Relaxed surfaces of NaTaO3 (R-3c)

Miller indices refer to the conventional cell with roughly a = 5.5 Å, c = 13.4 Å. A slab's termination, or an adsorbate's site, needn't be the most stable one. Unless it was free, the lattice is the bulk crystal's, which may come from another functional.

A (01-18) slab (14 Na, 42 O and 14 Ta atoms), relaxed in r2SCAN:
70
Lattice="5.49 0 0 0 13.4624 0 0 0 25.8829" pbc="T T F"
O 5.434 6.09 6.903
O 0.056 12.822 6.903
Na 0.09 3.863 7.534
Na 5.4 10.594 7.534
O 2.218 3.538 8.262
O 3.272 10.27 8.262
Ta 0.05 0.238 8.436
Ta 5.44 6.969 8.436
O 4.382 1.717 8.573
O 1.107 8.448 8.573
O 1.779 0.771 8.919
O 3.711 7.502 8.919
Ta 2.741 2.45 9.581
Ta 2.749 9.181 9.581
O 0.415 5.67 9.712
O 5.075 12.401 9.712
Na 2.723 5.691 9.997
Na 2.767 12.422 9.997
O 3.954 3.737 10.435
O 1.536 10.468 10.435
O 1.2 3.084 10.716
O 4.29 9.815 10.716
O 3.12 1.135 11.319
Ta 0.017 4.501 11.343
O 2.37 7.866 11.319
Ta 5.473 11.232 11.343
Na 5.467 1.255 11.636
Na 0.023 7.987 11.636
O 4.314 5.959 12.023
O 1.176 12.69 12.023
O 1.535 5.375 12.247
O 3.955 12.106 12.247
Ta 2.745 0.089 12.941
Na 2.74 3.454 12.941
O 5.097 3.454 12.941
Ta 2.745 6.82 12.941
O 0.393 10.185 12.941
Na 2.75 10.185 12.941
O 1.535 1.534 13.636
O 3.955 8.265 13.636
O 4.314 0.949 13.86
O 1.176 7.68 13.86
Na 5.467 5.653 14.247
Na 0.023 12.384 14.247
Ta 0.017 2.408 14.54
Ta 5.473 9.139 14.54
O 3.12 5.774 14.564
O 2.37 12.505 14.564
O 1.2 3.824 15.167
O 4.29 10.555 15.167
O 3.954 3.172 15.448
O 1.536 9.903 15.448
Na 2.723 1.218 15.886
Na 2.767 7.949 15.886
O 0.415 1.238 16.171
O 5.075 7.969 16.171
Ta 2.741 4.459 16.302
Ta 2.749 11.19 16.302
O 1.779 6.137 16.964
O 3.711 12.868 16.964
O 4.382 5.191 17.31
O 1.107 11.922 17.31
Ta 0.05 6.67 17.447
Ta 5.44 13.401 17.447
O 2.218 3.37 17.621
O 3.272 10.101 17.621
Na 0.09 3.045 18.349
Na 5.4 9.776 18.349
O 5.434 0.818 18.98
O 0.056 7.549 18.98

A (01-15) slab (20 Na, 60 O and 20 Ta atoms), relaxed in r2SCAN with the first 32 atoms held:
100
Lattice="5.49 0 0 0 18.2518 0 0 0 26.6916" pbc="T T F"
Ta 2.745 5.867 11.577
Ta 0 14.993 11.577
O 1.551 7.384 12.013
O 4.296 16.51 12.013
O 0.357 2.553 12.167
Na 2.745 2.553 12.167
Na 0 11.679 12.167
O 3.102 11.679 12.167
O 4.296 6.848 12.32
O 1.551 15.974 12.32
Ta 0 8.366 12.756
Ta 2.745 17.491 12.756
O 3.939 0.757 13.193
O 1.194 9.883 13.193
Na 0 5.052 13.346
O 2.388 5.052 13.346
Na 2.745 14.178 13.346
O 5.133 14.178 13.346
O 1.194 0.221 13.499
O 3.939 9.347 13.499
Ta 0 1.738 13.935
Ta 2.745 10.864 13.935
O 4.296 3.256 14.372
O 1.551 12.382 14.372
O 0.357 7.551 14.525
Na 2.745 7.551 14.525
Na 0 16.677 14.525
O 3.102 16.677 14.525
O 1.551 2.72 14.678
O 4.296 11.846 14.678
Ta 2.745 4.237 15.115
Ta 0 13.363 15.115
O 5.481 15.744 6.94
O 2.818 6.557 6.99
O 3.208 1.96 7.53
Na 0.04 2.127 7.456
Na 3.057 4.335 7.82
O 4.096 9.19 8.111
Na 0.148 13.729 8.114
O 1.128 0.123 8.182
Ta 2.802 7.813 8.237
Ta 5.453 16.905 8.273
O 5.205 4.174 8.62
O 1.073 8.48 8.566
O 3.724 17.529 8.622
O 2.335 13.391 8.65
Ta 2.789 1.065 9.051
Ta 5.445 10.027 9.337
O 4.395 11.569 9.515
O 1.561 2.385 9.709
Na 0.007 6.463 9.667
O 3.181 6.856 9.797
O 1.575 10.9 9.824
O 0.409 15.848 9.77
O 4.343 1.811 9.986
Na 2.733 15.935 10.04
Ta 2.721 12.616 10.215
Ta 5.478 3.42 10.276
O 1.228 4.934 10.83
O 3.964 14.039 10.794
O 5.029 9.2 10.923
O 2.398 -0.002 10.979
O 3.964 4.424 11.126
O 1.203 13.487 11.137
Na 0.053 0.254 11.232
Na 2.708 9.375 11.305
Na 2.708 0.729 15.387
Na 0.053 9.85 15.459
O 3.964 5.68 15.566
O 1.203 14.868 15.554
O 2.398 10.105 15.713
O 5.029 0.904 15.769
O 1.228 5.17 15.862
O 3.964 14.317 15.898
Ta 5.478 6.684 16.416
Ta 2.721 15.74 16.476
O 4.343 8.293 16.705
Na 2.733 12.421 16.651
O 3.181 3.248 16.895
O 0.409 12.508 16.921
O 1.575 17.456 16.868
Na 0.007 3.641 17.025
O 1.561 7.719 16.982
O 4.395 16.786 17.177
Ta 5.445 0.077 17.354
Ta 2.789 9.039 17.641
O 2.335 14.965 18.041
O 1.073 1.624 18.126
O 5.205 5.93 18.071
O 3.724 10.826 18.07
Ta 5.453 11.451 18.418
Ta 2.802 2.291 18.454
O 1.128 9.981 18.509
O 4.096 0.914 18.581
Na 0.148 14.627 18.578
Na 3.057 5.769 18.872
Na 0.04 7.976 19.236
O 3.208 8.144 19.162
O 2.818 3.547 19.702
O 5.481 12.612 19.751

A (02-21) slab (20 Na, 60 O and 20 Ta atoms), relaxed in r2SCAN with the first 36 atoms held:
100
Lattice="5.49 0 0 0 18.3819 0 0 0 26.6081" pbc="T T F"
O 4.296 0.378 11.267
O 1.551 9.569 11.267
Ta 0 8.371 11.548
Ta 2.745 17.562 11.548
O 3.939 7.173 11.829
O 1.194 16.364 11.829
O 0.357 2.524 12.133
Na 2.745 2.524 12.133
Na 0 11.715 12.133
O 3.102 11.715 12.133
O 1.194 7.067 12.437
O 3.939 16.258 12.437
Ta 2.745 5.868 12.719
Ta 0 15.059 12.719
O 4.296 4.67 13
O 1.551 13.861 13
Na 0 0.022 13.304
O 2.388 0.022 13.304
Na 2.745 9.213 13.304
O 5.133 9.213 13.304
O 1.551 4.564 13.608
O 4.296 13.755 13.608
Ta 0 3.366 13.889
Ta 2.745 12.557 13.889
O 3.939 2.168 14.171
O 1.194 11.359 14.171
Na 0 6.71 14.475
O 3.102 6.71 14.475
O 0.357 15.901 14.475
Na 2.745 15.901 14.475
O 1.194 2.061 14.779
O 3.939 11.252 14.779
Ta 2.745 0.863 15.06
Ta 0 10.054 15.06
O 1.551 8.856 15.341
O 4.296 18.047 15.341
O 5.33 7.721 6.976
O 2.642 16.906 7.019
Na 0.027 2.924 7.411
O 3.21 3.066 7.579
Na 2.959 0.71 7.943
O 1.304 5.153 7.988
O 4.395 14.471 7.98
Ta 0.017 6.481 8.23
Na 0.059 9.67 8.223
Ta 2.925 15.638 8.222
O 5.148 0.833 8.642
O 3.887 5.673 8.705
O 2.326 9.835 8.705
O 1.404 14.651 8.695
Ta 2.741 4.025 9.048
O 4.095 12.067 9.343
Ta 5.434 13.37 9.303
O 1.205 2.973 9.53
O 0.443 7.46 9.779
O 3.254 16.577 9.801
Na 0.082 17.055 9.769
Na 2.753 7.523 9.866
O 1.32 12.203 9.907
O 4.034 3.023 10.137
Ta 2.749 10.726 10.205
Ta 5.453 1.643 10.264
O 1.566 0.393 10.617
O 4.344 9.63 10.577
O 5.039 14.205 10.886
O 2.391 5.066 10.957
Na 0.053 4.779 11.061
Na 2.713 13.956 11.076
Na 2.713 4.47 15.532
Na 0.053 13.646 15.547
O 5.039 4.22 15.722
O 2.391 13.359 15.651
O 4.344 8.795 16.031
O 1.566 18.032 15.992
Ta 5.453 16.782 16.345
Ta 2.749 7.699 16.403
O 4.034 15.402 16.472
O 1.32 6.222 16.701
Na 2.753 10.903 16.742
Na 0.082 1.37 16.839
O 3.254 1.848 16.808
O 0.443 10.966 16.83
O 1.205 15.452 17.078
Ta 5.434 5.055 17.305
O 4.095 6.358 17.265
Ta 2.741 14.4 17.56
O 1.404 3.774 17.913
O 2.326 8.59 17.903
O 3.887 12.752 17.903
O 5.148 17.592 17.966
Ta 2.925 2.787 18.386
Na 0.059 8.755 18.385
Ta 0.017 11.944 18.378
O 4.395 3.954 18.628
O 1.304 13.272 18.62
Na 2.959 17.715 18.665
O 3.21 15.359 19.029
Na 0.027 15.501 19.197
O 2.642 1.519 19.59
O 5.33 10.704 19.632

A (01-12) slab (12 Na, 36 O and 12 Ta atoms), relaxed in r2SCAN with the first 28 atoms held:
60
Lattice="5.49 0 0 0 11.0521 0 0 0 26.5838" pbc="T T F"
Na 2.745 0.09 11.345
O 5.133 0.09 11.345
Na 0 2.853 11.345
O 3.102 2.853 11.345
Na 2.745 5.616 11.345
O 5.133 5.616 11.345
Na 0 8.379 11.345
O 3.102 8.379 11.345
O 1.194 1.667 13.039
O 1.551 4.43 13.039
O 1.194 7.193 13.039
O 1.551 9.956 13.039
Ta 0 0.108 13.292
Ta 2.745 2.871 13.292
Ta 0 5.634 13.292
Ta 2.745 8.397 13.292
O 3.939 1.312 13.545
O 4.296 4.075 13.545
O 3.939 6.838 13.545
O 4.296 9.601 13.545
O 0.357 0.126 15.239
Na 2.745 0.126 15.239
Na 0 2.889 15.239
O 2.388 2.889 15.239
O 0.357 5.652 15.239
Na 2.745 5.652 15.239
Na 0 8.415 15.239
O 2.388 8.415 15.239
Na 2.705 5.876 7.447
Na 0.025 8.097 7.438
O 0.412 5.741 7.483
O 2.321 8.257 7.466
O 3.898 4.251 8.922
O 4.338 9.75 8.91
O 4.115 7.003 9.138
O 1.378 1.465 9.228
O 4.125 1.473 9.177
Ta 2.717 8.373 9.232
Ta 0.014 5.613 9.254
Ta 5.472 0.086 9.5
Ta 2.764 2.857 9.511
O 1.277 4.099 9.656
O 1.374 7 9.702
O 1.467 9.89 9.668
O 4.023 1.378 16.916
O 4.116 4.268 16.882
O 4.213 7.169 16.928
Ta 0.018 0.13 17.083
Ta 2.726 8.411 17.073
Ta 5.476 5.655 17.33
Ta 2.773 2.894 17.352
O 1.375 4.265 17.446
O 1.365 9.795 17.407
O 4.112 9.803 17.356
O 1.152 1.518 17.673
O 1.592 7.017 17.662
O 3.169 3.011 19.118
Na 5.465 3.171 19.146
Na 2.785 5.392 19.136
O 5.078 5.527 19.101
